Relaxed structures: Pbcn Mo2C(101) on P-3m1 La2O3(01-11)

2 cells of Mo2C(101) on 3 of La2O3(01-11), with [11-1] along [10-1-1]; the film is strained by −0.9% and −2.6% in the plane and +1.8% along its normal. The learned potential PET-MAD placed the film on the substrate, for up to three pairs of terminations. DFT then relaxed up to 6 Å on each side of the interface, with the rest of the substrate held and the rest of the film rigid, and the same atoms of each slab alone.

The interface (28 C, 42 La, 56 Mo and 63 O atoms), relaxed in r2SCAN+rVV10:
189
Lattice="5.8861 6.9629 0 -5.8861 6.9629 0 0 0 46.08" pbc="T T F"
O -1.964 5.966 7.006
O 1.96 5.966 7.006
O -0.002 12.929 7.006
La -3.929 4.836 7.591
La -0.005 4.836 7.591
La 3.919 4.836 7.591
O -1.957 2.831 8.016
O 1.967 2.831 8.016
O 0.005 9.794 8.016
La -0.002 1.047 8.151
La -1.964 8.01 8.151
La 1.96 8.01 8.151
O -3.924 6.905 8.797
O 0 6.905 8.797
O 3.924 6.905 8.797
O 0.001 4.345 9.865
O -1.961 11.308 9.865
O 1.963 11.308 9.865
La -1.963 3.181 10.487
La 1.962 3.182 10.487
La -0.001 10.145 10.487
O -0.001 1.306 10.696
O -1.963 8.269 10.696
O 1.961 8.269 10.696
La -3.924 6.434 11.078
La 0 6.434 11.078
La 3.925 6.434 11.078
O -1.96 5.313 11.72
O 1.964 5.313 11.72
O 0.002 12.276 11.72
O -1.962 2.653 12.814
O 1.962 2.653 12.814
O 0 9.616 12.814
La 0 1.525 13.482
La -1.962 8.488 13.482
La 1.962 8.488 13.482
O -3.924 6.634 13.743
O 0 6.634 13.743
O 3.924 6.635 13.743
La -1.962 4.781 14.004
La 1.962 4.781 14.004
La 0 11.744 14.004
O 0 3.653 14.671
O -1.962 10.616 14.671
O 1.962 10.616 14.671
O 0 0.994 15.78
O -1.962 7.957 15.78
O 1.962 7.957 15.78
La -3.924 6.83 16.448
La 0 6.83 16.448
La 3.924 6.83 16.448
O -1.962 4.976 16.709
O 1.962 4.976 16.709
O 0 11.939 16.709
La 0 3.122 16.97
La -1.962 10.085 16.97
La 1.962 10.085 16.97
O -3.924 8.957 17.638
O 0 8.957 17.638
O 3.924 8.957 17.638
O -3.924 6.298 18.746
O 0 6.298 18.746
O 3.924 6.298 18.746
La -1.962 5.171 19.414
La 1.962 5.171 19.414
La 0 12.134 19.414
O 0 3.317 19.675
O -1.962 10.28 19.675
O 1.962 10.28 19.675
La -3.924 8.426 19.936
La 0 8.426 19.936
La 3.924 8.426 19.936
O 0 0.336 20.604
O -1.962 7.299 20.604
O 1.962 7.299 20.604
O -1.929 4.677 21.747
O 1.957 4.693 21.747
O -0.023 11.634 21.741
La 0.005 3.537 22.435
La -1.977 10.508 22.395
La 1.976 10.472 22.377
O -0.181 8.627 22.526
O 4.09 8.654 22.495
O -3.906 8.573 22.626
La -1.982 6.788 22.901
La 1.945 6.875 22.879
La 0.045 13.766 22.872
O -3.924 5.538 23.604
O 3.892 5.853 23.712
O 0.047 5.784 23.788
O 1.956 9.224 24.348
O 0.037 2.927 24.674
O -1.989 10.002 24.678
La -0.097 8.724 25.331
La 3.986 8.659 25.35
La -3.905 8.815 25.458
O -2.107 7.073 25.669
O -5.708 6.905 25.796
La 4.168 5.073 25.942
La -3.855 5.177 25.998
La -0.102 5.019 26.054
O -2.062 3.722 26.256
O 1.873 6.989 26.417
O 0.198 10.764 26.401
O 1.777 3.626 26.964
Mo -5.457 7.288 27.939
C -0.983 1.743 27.988
Mo -2.352 7.295 27.989
C -0.955 8.799 27.991
Mo 0.735 7.506 28.101
C -2.374 5.342 28.222
Mo 3.334 7.269 28.195
C 3.411 5.289 28.332
Mo -2.336 3.319 28.415
Mo -2.463 10.243 28.542
Mo 0.466 10.222 28.475
Mo 0.54 3.136 28.635
Mo -0.819 5.351 29.623
Mo -3.816 5.44 29.717
Mo -0.879 12.301 29.652
Mo 2.05 5.45 29.899
C 2.041 10.358 29.879
C 2.032 3.372 30.037
C -5.368 6.856 29.954
C 0.511 6.904 30.032
Mo -0.929 1.382 30.205
Mo -3.837 8.234 30.183
Mo 2.041 8.335 30.248
Mo -0.956 8.37 30.187
Mo 0.549 10.471 31.448
Mo 0.503 3.471 31.452
Mo -2.441 3.557 31.481
Mo -2.406 10.475 31.522
C -0.921 4.963 31.7
C -2.41 8.41 31.719
C 3.491 8.446 31.744
C -0.91 11.936 31.717
Mo -5.366 6.441 32.019
Mo -2.431 6.369 32.018
Mo 3.455 6.378 32.029
Mo 0.487 6.461 32.081
Mo -0.919 1.603 33.218
Mo -3.85 8.614 33.246
Mo -0.919 8.565 33.218
Mo 2.036 8.614 33.246
C 0.521 3.069 33.515
C -3.863 6.549 33.514
C 2.023 6.549 33.514
C 0.521 10.032 33.515
Mo -0.919 4.538 33.805
Mo 2.039 4.484 33.774
Mo 2.039 11.447 33.774
Mo -0.919 11.501 33.805
Mo -5.356 6.667 34.994
Mo -2.439 6.736 35.022
Mo 0.53 6.667 34.994
Mo 3.447 6.736 35.022
C -0.914 1.168 35.309
C -2.4 4.671 35.272
C 3.486 4.671 35.272
C -0.914 8.131 35.309
Mo -2.41 9.577 35.533
Mo 3.476 9.577 35.533
Mo 0.532 2.626 35.571
Mo 0.533 9.589 35.571
Mo -3.822 4.841 36.811
Mo -0.939 4.755 36.801
Mo 2.064 4.841 36.811
Mo -0.938 11.718 36.801
C 2.044 2.773 37.047
C 2.044 9.736 37.047
C 0.518 6.257 37.061
C 0.518 13.22 37.061
Mo -3.845 7.685 37.276
Mo 2.041 7.685 37.276
Mo -0.905 7.747 37.394
Mo 4.981 7.747 37.394
Mo 0.424 3.014 38.336
Mo 0.424 9.977 38.336
Mo -2.324 2.842 38.472
Mo -2.324 9.805 38.472
Mo -2.507 5.807 38.923
Mo 3.379 5.807 38.923
C -2.457 7.805 38.877
C 3.429 7.805 38.877
Mo 0.552 5.654 38.964
Mo 0.553 12.617 38.964
C -1.015 4.34 39.132
C -1.015 11.303 39.132

The strained slab of Pbcn Mo2C(101) alone (28 C and 56 Mo atoms), relaxed in r2SCAN+rVV10:
84
Lattice="5.8861 6.9629 0 -5.8861 6.9629 0 0 0 25.6" pbc="T T F"
C -1.081 1.914 7.132
C -1.081 8.877 7.132
Mo 0.501 0.634 7.353
C -2.519 5.377 7.439
C 3.367 5.377 7.439
Mo 0.501 7.597 7.353
Mo -2.528 7.393 7.467
Mo 3.358 7.393 7.467
Mo -2.417 3.405 7.823
Mo -2.416 10.368 7.823
Mo 0.313 3.255 8.039
Mo 0.313 10.218 8.039
Mo -0.948 5.487 8.921
Mo -0.948 12.45 8.921
Mo -3.916 5.52 9.039
Mo 1.971 5.52 9.039
C 1.991 3.471 9.262
C -5.417 6.974 9.253
C 0.469 6.974 9.253
C 1.991 10.434 9.262
Mo -0.998 1.479 9.483
Mo -3.869 8.37 9.498
Mo -0.998 8.442 9.483
Mo 2.017 8.37 9.498
Mo 0.481 3.622 10.745
Mo 0.481 10.585 10.745
Mo -2.48 3.63 10.787
Mo -2.48 10.593 10.787
C -0.979 5.072 10.993
C -2.453 8.523 11.032
C 3.433 8.524 11.032
C -0.979 12.035 10.993
Mo -5.417 6.534 11.329
Mo -2.499 6.46 11.31
Mo 0.469 6.534 11.329
Mo 3.387 6.46 11.31
Mo -0.977 1.704 12.509
Mo -3.909 8.716 12.537
Mo -0.977 8.667 12.509
Mo 1.977 8.716 12.537
C 0.462 3.171 12.806
C -3.921 6.651 12.805
C 1.965 6.651 12.805
C 0.462 10.134 12.806
Mo -0.977 4.64 13.096
Mo 1.98 4.585 13.065
Mo 1.98 11.548 13.065
Mo -0.977 11.603 13.096
Mo -5.415 6.769 14.285
Mo -2.498 6.837 14.313
Mo 0.471 6.769 14.285
Mo 3.389 6.837 14.313
C -0.973 1.269 14.6
C -2.459 4.772 14.563
C 3.427 4.772 14.563
C -0.972 8.232 14.6
Mo -2.469 9.678 14.824
Mo 3.417 9.678 14.824
Mo 0.474 2.728 14.862
Mo 0.474 9.691 14.862
Mo -3.881 4.942 16.101
Mo -0.997 4.856 16.092
Mo 2.005 4.942 16.101
Mo -0.997 11.819 16.092
C 1.985 2.874 16.338
C 1.985 9.837 16.338
C 0.46 6.358 16.351
C 0.46 13.321 16.351
Mo -3.903 7.786 16.567
Mo 1.983 7.786 16.567
Mo -0.963 7.848 16.685
Mo 4.923 7.848 16.685
Mo 0.365 3.115 17.627
Mo 0.365 10.078 17.627
Mo -2.383 2.944 17.763
Mo -2.383 9.907 17.763
Mo -2.566 5.908 18.214
Mo 3.32 5.908 18.214
C -2.515 7.906 18.168
C 3.371 7.906 18.168
Mo 0.494 5.755 18.255
Mo 0.494 12.718 18.255
C -1.073 4.441 18.423
C -1.073 11.404 18.423

The interface (28 C, 42 La, 56 Mo and 63 O atoms), relaxed in r2SCAN+rVV10:
189
Lattice="5.8861 6.9629 0 -5.8861 6.9629 0 0 0 46.08" pbc="T T F"
O -1.964 5.966 6.681
O 1.96 5.966 6.681
O -0.002 12.929 6.681
La -3.929 4.836 7.266
La -0.005 4.836 7.266
La 3.919 4.836 7.266
O -1.957 2.831 7.691
O 1.967 2.831 7.691
O 0.005 9.794 7.691
La -0.002 1.047 7.825
La -1.964 8.01 7.825
La 1.96 8.01 7.825
O -3.924 6.905 8.471
O 0 6.905 8.471
O 3.924 6.905 8.471
O 0.001 4.345 9.539
O -1.961 11.308 9.539
O 1.963 11.308 9.539
La -1.963 3.181 10.162
La 1.962 3.182 10.162
La -0.001 10.145 10.162
O -0.001 1.306 10.371
O -1.963 8.269 10.371
O 1.961 8.269 10.371
La -3.924 6.434 10.753
La 0 6.434 10.753
La 3.925 6.434 10.753
O -1.96 5.313 11.395
O 1.964 5.313 11.395
O 0.002 12.276 11.395
O -1.962 2.653 12.489
O 1.962 2.653 12.489
O 0 9.616 12.489
La 0 1.525 13.156
La -1.962 8.488 13.156
La 1.962 8.488 13.156
O -3.924 6.634 13.418
O 0 6.634 13.418
O 3.924 6.635 13.418
La -1.962 4.781 13.679
La 1.962 4.781 13.679
La 0 11.744 13.679
O 0 3.653 14.346
O -1.962 10.616 14.346
O 1.962 10.616 14.346
O 0 0.994 15.455
O -1.962 7.957 15.455
O 1.962 7.957 15.455
La -3.924 6.83 16.122
La 0 6.83 16.122
La 3.924 6.83 16.122
O -1.962 4.976 16.384
O 1.962 4.976 16.384
O 0 11.939 16.384
La 0 3.122 16.645
La -1.962 10.085 16.645
La 1.962 10.085 16.645
O -3.924 8.957 17.312
O 0 8.957 17.312
O 3.924 8.957 17.312
O -3.924 6.298 18.421
O 0 6.298 18.421
O 3.924 6.298 18.421
La -1.962 5.171 19.089
La 1.962 5.171 19.089
La 0 12.134 19.089
O 0 3.317 19.35
O -1.962 10.28 19.35
O 1.962 10.28 19.35
La -3.924 8.426 19.611
La 0 8.426 19.611
La 3.924 8.426 19.611
O 0 0.336 20.278
O -1.962 7.299 20.278
O 1.962 7.299 20.278
O -1.888 4.673 21.414
O 1.927 4.69 21.418
O -0.018 11.574 21.397
La 0.022 3.533 22.107
La -1.987 10.476 22.115
La 1.974 10.468 22.051
O -0.098 8.583 22.227
O -3.896 8.616 22.329
O 3.971 8.669 22.305
La -1.938 6.805 22.574
La 1.934 6.831 22.557
La 0.043 13.703 22.554
O -3.854 5.573 23.217
O 3.862 5.699 23.245
O 0.044 5.809 23.528
O 1.85 9.717 24.254
O 0.079 3.057 24.373
O -2.002 9.962 24.451
La 3.961 8.802 24.933
O -5.805 6.872 24.977
La -3.996 8.741 25.14
La -0.069 8.747 25.224
La -3.928 5.093 25.541
La 4.181 5.197 25.525
O -2.139 7.045 25.488
La -0.101 5.058 25.771
O 2.243 7.094 25.775
O -2.017 3.847 25.956
O 0.101 10.855 26.211
O 1.492 3.422 26.755
C -1.271 1.574 27.647
Mo -2.419 7.329 27.723
Mo 3.002 7.319 27.666
C -1.072 8.814 27.688
C 3.214 5.305 27.907
C -2.595 5.351 27.933
Mo -2.539 3.299 28.105
Mo -2.695 10.213 28.167
Mo 0.234 10.211 28.206
Mo 0.158 2.987 28.307
Mo -1.019 5.332 29.316
Mo -1.077 12.266 29.32
Mo -4.009 5.416 29.399
Mo 1.885 5.411 29.495
C -5.551 6.775 29.503
C 0.369 6.81 29.491
C 1.853 10.292 29.545
C 1.796 3.307 29.618
Mo -4.062 8.153 29.833
Mo 1.821 8.241 29.826
Mo 4.752 8.195 29.805
Mo -1.073 8.258 29.798
Mo 0.334 3.414 31.079
Mo -2.619 3.488 31.126
Mo -2.595 10.432 31.105
Mo 0.388 10.431 31.081
C -2.591 8.361 31.305
C 3.281 8.378 31.333
C -1.098 4.912 31.356
C -1.102 11.88 31.352
Mo -2.64 6.312 31.598
Mo 3.238 6.318 31.609
Mo 0.332 13.342 31.65
Mo 0.292 6.417 31.671
Mo -1.095 1.546 32.827
Mo -1.102 8.515 32.826
Mo -4.018 8.561 32.86
Mo 1.857 8.561 32.864
C 0.342 3.011 33.136
C -4.041 6.49 33.135
C 1.845 6.49 33.135
C 0.342 9.973 33.136
Mo 1.861 4.425 33.395
Mo -1.097 4.48 33.426
Mo -1.097 11.442 33.426
Mo 1.861 11.388 33.395
Mo -5.539 6.615 34.603
Mo 0.347 6.615 34.603
Mo -2.61 6.669 34.64
Mo 3.276 6.669 34.64
C -2.579 4.602 34.9
C 3.307 4.602 34.9
C -1.092 8.091 34.887
C 4.794 8.091 34.887
Mo 0.346 2.581 35.215
Mo -2.612 9.505 35.189
Mo 0.346 9.543 35.215
Mo 3.274 9.505 35.189
Mo -1.094 4.704 36.404
Mo -3.971 4.772 36.443
Mo 1.915 4.772 36.443
Mo -1.094 11.667 36.404
C 0.376 6.182 36.648
C 0.376 13.145 36.648
C 1.824 2.693 36.707
C 1.824 9.656 36.707
Mo -1.133 7.606 36.947
Mo 4.753 7.606 36.947
Mo -3.971 7.596 37.005
Mo 1.915 7.596 37.005
Mo 0.245 2.868 38.08
Mo -2.509 9.821 38.076
Mo 0.245 9.831 38.08
Mo 3.378 9.821 38.076
Mo -2.678 5.722 38.588
Mo 0.315 5.75 38.632
Mo 3.208 5.722 38.588
C -2.642 7.81 38.63
C 3.244 7.81 38.63
Mo 0.315 12.713 38.632
C -1.131 4.325 38.666
C -1.131 11.288 38.666
Mo -0.815 7.909 39.448
Mo 5.071 7.909 39.448

The strained slab of Pbcn Mo2C(101) alone (28 C and 56 Mo atoms), relaxed in r2SCAN+rVV10:
84
Lattice="5.8861 6.9629 0 -5.8861 6.9629 0 0 0 25.6" pbc="T T F"
C -1.232 1.923 6.867
C -1.231 8.886 6.867
C -2.668 5.388 7.112
C 3.218 5.388 7.112
Mo -2.608 7.436 7.138
Mo 3.278 7.436 7.138
Mo -2.642 3.391 7.458
Mo -2.643 10.354 7.458
Mo 0.163 3.175 7.592
Mo 0.164 10.138 7.592
Mo -1.1 5.419 8.559
Mo -1.1 12.382 8.559
Mo -4.085 5.457 8.657
Mo 1.801 5.457 8.657
C -5.562 6.869 8.781
C 0.324 6.87 8.781
C 1.813 3.38 8.864
C 1.813 10.342 8.864
Mo -1.131 1.34 9
Mo -1.131 8.303 9
Mo -4.085 8.264 9.063
Mo 1.801 8.264 9.063
Mo 0.34 3.551 10.332
Mo 0.34 10.514 10.332
Mo -2.631 3.541 10.374
Mo -2.631 10.504 10.374
C -1.139 4.993 10.604
C -2.619 8.435 10.572
C 3.267 8.435 10.572
C -1.139 11.956 10.604
Mo -2.669 6.391 10.864
Mo 3.217 6.391 10.864
Mo 0.292 6.463 10.918
Mo 0.292 13.425 10.918
Mo -1.115 1.618 12.077
Mo -4.045 8.634 12.136
Mo -1.115 8.581 12.077
Mo 1.841 8.634 12.136
C 0.319 3.087 12.388
C -4.064 6.567 12.386
C 1.822 6.567 12.386
C 0.32 10.05 12.388
Mo 1.838 4.501 12.647
Mo 1.838 11.464 12.647
Mo -1.12 4.556 12.678
Mo -1.12 11.519 12.678
Mo -5.562 6.691 13.854
Mo -2.633 6.745 13.892
Mo 0.324 6.691 13.854
Mo 3.253 6.745 13.892
C -1.115 8.167 14.139
C 4.771 8.167 14.139
C -2.601 4.678 14.151
C 3.285 4.679 14.151
Mo -2.635 9.582 14.441
Mo 3.251 9.582 14.441
Mo 0.323 2.657 14.466
Mo 0.323 9.62 14.466
Mo -3.993 4.849 15.695
Mo -1.117 4.78 15.656
Mo 1.893 4.849 15.695
Mo -1.117 11.743 15.656
C 0.354 6.258 15.9
C 0.354 13.221 15.9
C 1.802 2.77 15.959
C 1.801 9.732 15.959
Mo -1.155 7.683 16.198
Mo 4.731 7.683 16.198
Mo -3.994 7.673 16.257
Mo 1.893 7.673 16.257
Mo 0.222 2.944 17.332
Mo -2.531 9.897 17.328
Mo 0.222 9.907 17.332
Mo 3.355 9.897 17.328
Mo -2.701 5.798 17.84
Mo 3.185 5.798 17.84
C -1.154 4.402 17.918
Mo 0.293 5.826 17.884
C -2.664 7.886 17.882
C 3.222 7.886 17.882
C -1.154 11.365 17.918
Mo 0.293 12.789 17.884
Mo -0.838 1.023 18.7
Mo -0.838 7.986 18.7

The interface (28 C, 42 La, 56 Mo and 63 O atoms), relaxed in r2SCAN+rVV10:
189
Lattice="5.8861 6.9629 0 -5.8861 6.9629 0 0 0 46.08" pbc="T T F"
O -1.964 5.966 6.751
O 1.96 5.966 6.751
O -0.002 12.929 6.751
La -3.929 4.836 7.336
La -0.005 4.836 7.336
La 3.919 4.836 7.336
O -1.957 2.831 7.76
O 1.967 2.831 7.76
O 0.005 9.794 7.76
La -0.002 1.047 7.895
La -1.964 8.01 7.895
La 1.96 8.01 7.895
O -3.924 6.905 8.541
O 0 6.905 8.541
O 3.924 6.905 8.541
O 0.001 4.345 9.609
O -1.961 11.308 9.609
O 1.963 11.308 9.609
La -1.963 3.181 10.231
La 1.962 3.182 10.231
La -0.001 10.145 10.231
O -0.001 1.306 10.44
O -1.963 8.269 10.44
O 1.961 8.269 10.44
La -3.924 6.434 10.822
La 0 6.434 10.822
La 3.925 6.434 10.822
O -1.96 5.313 11.464
O 1.964 5.313 11.464
O 0.002 12.276 11.464
O -1.962 2.653 12.558
O 1.962 2.653 12.558
O 0 9.616 12.558
La 0 1.525 13.226
La -1.962 8.488 13.226
La 1.962 8.488 13.226
O -3.924 6.634 13.487
O 0 6.634 13.487
O 3.924 6.635 13.487
La -1.962 4.781 13.748
La 1.962 4.781 13.748
La 0 11.744 13.748
O 0 3.653 14.416
O -1.962 10.616 14.416
O 1.962 10.616 14.416
O 0 0.994 15.524
O -1.962 7.957 15.524
O 1.962 7.957 15.524
La -3.924 6.83 16.192
La 0 6.83 16.192
La 3.924 6.83 16.192
O -1.962 4.976 16.453
O 1.962 4.976 16.453
O 0 11.939 16.453
La 0 3.122 16.714
La -1.962 10.085 16.714
La 1.962 10.085 16.714
O -3.924 8.957 17.382
O 0 8.957 17.382
O 3.924 8.957 17.382
O -3.924 6.298 18.491
O 0 6.298 18.491
O 3.924 6.298 18.491
La -1.962 5.171 19.158
La 1.962 5.171 19.158
La 0 12.134 19.158
O 0 3.317 19.419
O -1.962 10.28 19.419
O 1.962 10.28 19.419
La -3.924 8.426 19.68
La 0 8.426 19.68
La 3.924 8.426 19.68
O 0 0.336 20.348
O -1.962 7.299 20.348
O 1.962 7.299 20.348
O -1.955 4.61 21.471
O 1.973 4.67 21.476
O -0.017 11.625 21.469
La -1.959 10.516 22.09
La -0.017 3.501 22.182
La 1.973 10.451 22.175
O 3.928 8.579 22.278
O 0.032 8.616 22.425
O -3.978 8.656 22.411
La 1.978 6.8 22.647
La -0.031 13.747 22.634
La -1.94 6.686 22.669
O -3.982 5.59 23.355
O 0.071 5.58 23.411
O 3.923 5.771 23.48
O -1.975 10 24.294
O -0.171 2.935 24.494
O 2.079 9.864 24.457
La -3.832 8.811 24.881
O -1.947 7.031 25.01
La -0.119 8.783 25.024
La 3.908 8.723 25.42
O -5.595 7.024 25.554
O 1.809 7.069 25.592
La -3.988 5.01 25.673
La -0.04 5.014 25.738
La 3.864 5.085 25.79
O 2.024 3.793 26.148
O -0.213 10.758 26.192
O -2.082 3.689 26.764
Mo -5.054 7.704 27.43
Mo 1.365 7.741 27.492
Mo 1.997 3.141 28.161
C -0.572 8.063 28.259
Mo 2.327 10.046 28.302
Mo -0.606 10.166 28.322
C -0.861 1.098 28.422
C 0.669 4.636 28.427
C 0.903 11.575 28.446
Mo -0.876 3.186 28.492
Mo -3.772 6.171 28.939
Mo -0.648 6.14 29.041
Mo 2.139 6.053 29.017
Mo -0.674 12.987 29.029
Mo -2.082 8.363 29.854
Mo 0.716 1.345 30.08
Mo 0.715 8.321 30.121
Mo 3.745 8.281 30.091
C 2.252 2.732 30.264
C 2.265 9.714 30.348
C 3.701 6.207 30.394
C -2.205 6.289 30.363
Mo -2.146 4.172 30.646
Mo 0.776 4.171 30.605
Mo -2.11 11.067 30.565
Mo 0.804 11.147 30.613
Mo 2.22 6.315 31.829
Mo -3.649 6.363 31.837
Mo -0.743 6.393 31.859
Mo 5.175 6.364 31.864
C -0.699 4.325 32.117
C -5.106 7.814 32.133
C 0.78 7.791 32.143
C -0.71 11.27 32.103
Mo -0.757 2.254 32.36
Mo -0.751 9.223 32.368
Mo -3.632 9.258 32.362
Mo 2.223 9.264 32.428
Mo 0.769 4.449 33.6
Mo -2.163 4.498 33.628
Mo 3.724 4.498 33.628
Mo 0.769 11.412 33.6
C -3.678 5.916 33.898
C 2.208 5.916 33.898
C -2.175 9.396 33.896
C 3.711 9.396 33.896
Mo -2.159 7.33 34.156
Mo 3.727 7.33 34.156
Mo -5.117 7.385 34.187
Mo 0.769 7.385 34.187
Mo -0.768 2.616 35.416
Mo -3.678 9.507 35.359
Mo 2.208 9.507 35.359
Mo -0.768 9.579 35.416
C 0.77 4.012 35.675
C -0.708 7.522 35.69
C 5.178 7.522 35.69
C 0.77 10.975 35.675
Mo -3.655 5.465 35.947
Mo -0.717 5.468 35.904
Mo 2.231 5.465 35.947
Mo -0.717 12.431 35.904
Mo -5.094 7.679 37.227
Mo -2.149 7.705 37.22
Mo 0.792 7.679 37.227
Mo 3.737 7.705 37.22
C -2.174 5.615 37.417
C 3.712 5.616 37.417
C -3.647 9.117 37.535
C 2.239 9.117 37.535
Mo -2.167 3.544 37.589
Mo -2.167 10.507 37.589
Mo 0.8 3.605 37.721
Mo 0.8 10.568 37.721
Mo -3.838 5.859 38.684
Mo 2.049 5.859 38.684
Mo -0.717 5.615 38.84
Mo -0.717 12.578 38.84
Mo -0.777 1.577 39.233
C -0.794 3.602 39.175
Mo -0.777 8.54 39.233
C -0.794 10.565 39.175
C -5.226 7.159 39.373
C 0.66 7.159 39.373

The strained slab of Pbcn Mo2C(101) alone (28 C and 56 Mo atoms), relaxed in r2SCAN+rVV10:
84
Lattice="5.8861 6.9629 0 -5.8861 6.9629 0 0 0 25.6" pbc="T T F"
Mo -4.604 8.04 6.899
Mo 1.282 8.04 6.899
C 0.821 4.66 7.578
C 0.821 11.623 7.578
C -0.601 1.151 7.691
Mo 2.309 3.256 7.684
C -0.601 8.114 7.691
Mo 2.309 10.219 7.684
Mo -0.688 3.258 7.793
Mo -0.688 10.221 7.793
Mo -3.733 6.113 8.335
Mo -0.539 6.108 8.288
Mo 2.153 6.113 8.335
Mo -0.539 13.071 8.288
Mo -2.022 8.329 9.306
Mo 3.864 8.329 9.306
Mo 0.869 1.359 9.38
Mo 0.869 8.322 9.38
C -2.097 6.264 9.647
C 3.79 6.264 9.647
C 2.352 2.805 9.679
C 2.352 9.768 9.679
Mo -2.009 4.177 9.894
Mo 0.876 4.259 9.941
Mo -2.009 11.139 9.894
Mo 0.876 11.222 9.941
Mo -3.553 6.388 11.135
Mo -0.633 6.422 11.149
Mo 2.333 6.388 11.135
Mo 5.253 6.422 11.149
C -0.605 4.357 11.433
C -0.606 11.32 11.433
C -5.016 7.84 11.462
C 0.87 7.84 11.462
Mo -0.658 2.288 11.691
Mo -3.56 9.297 11.73
Mo -0.658 9.251 11.691
Mo 2.326 9.297 11.73
Mo -2.055 4.541 12.948
Mo 0.877 4.493 12.92
Mo 3.831 4.541 12.948
Mo 0.877 11.456 12.92
C -2.067 2.477 13.216
C -3.57 5.96 13.217
C 2.316 5.96 13.217
C -2.067 9.44 13.216
Mo -5.01 7.429 13.507
Mo -2.052 7.374 13.476
Mo 0.877 7.429 13.507
Mo 3.834 7.374 13.476
Mo -0.66 2.66 14.736
Mo -3.57 9.551 14.678
Mo -0.66 9.623 14.736
Mo 2.316 9.551 14.678
C 0.878 4.055 14.995
C -0.6 7.566 15.01
C 5.286 7.566 15.01
C 0.878 11.018 14.995
Mo -0.609 5.511 15.224
Mo -0.609 12.474 15.224
Mo -3.547 5.509 15.267
Mo 2.339 5.509 15.267
Mo -4.987 7.723 16.547
Mo -2.042 7.749 16.54
Mo 0.9 7.723 16.547
Mo 3.845 7.749 16.54
C -2.066 5.659 16.737
C 3.82 5.659 16.737
Mo -2.059 3.587 16.908
C -3.539 9.161 16.855
C 2.347 9.161 16.855
Mo -2.059 10.55 16.908
Mo 0.908 3.649 17.041
Mo 0.908 10.612 17.041
Mo -3.73 5.903 18.004
Mo 2.156 5.903 18.004
Mo -0.609 5.659 18.16
Mo -0.609 12.622 18.16
C -0.687 3.646 18.494
C -0.687 10.609 18.494
Mo -0.67 1.621 18.553
Mo -0.67 8.584 18.553
C -5.118 7.203 18.692
C 0.768 7.203 18.692
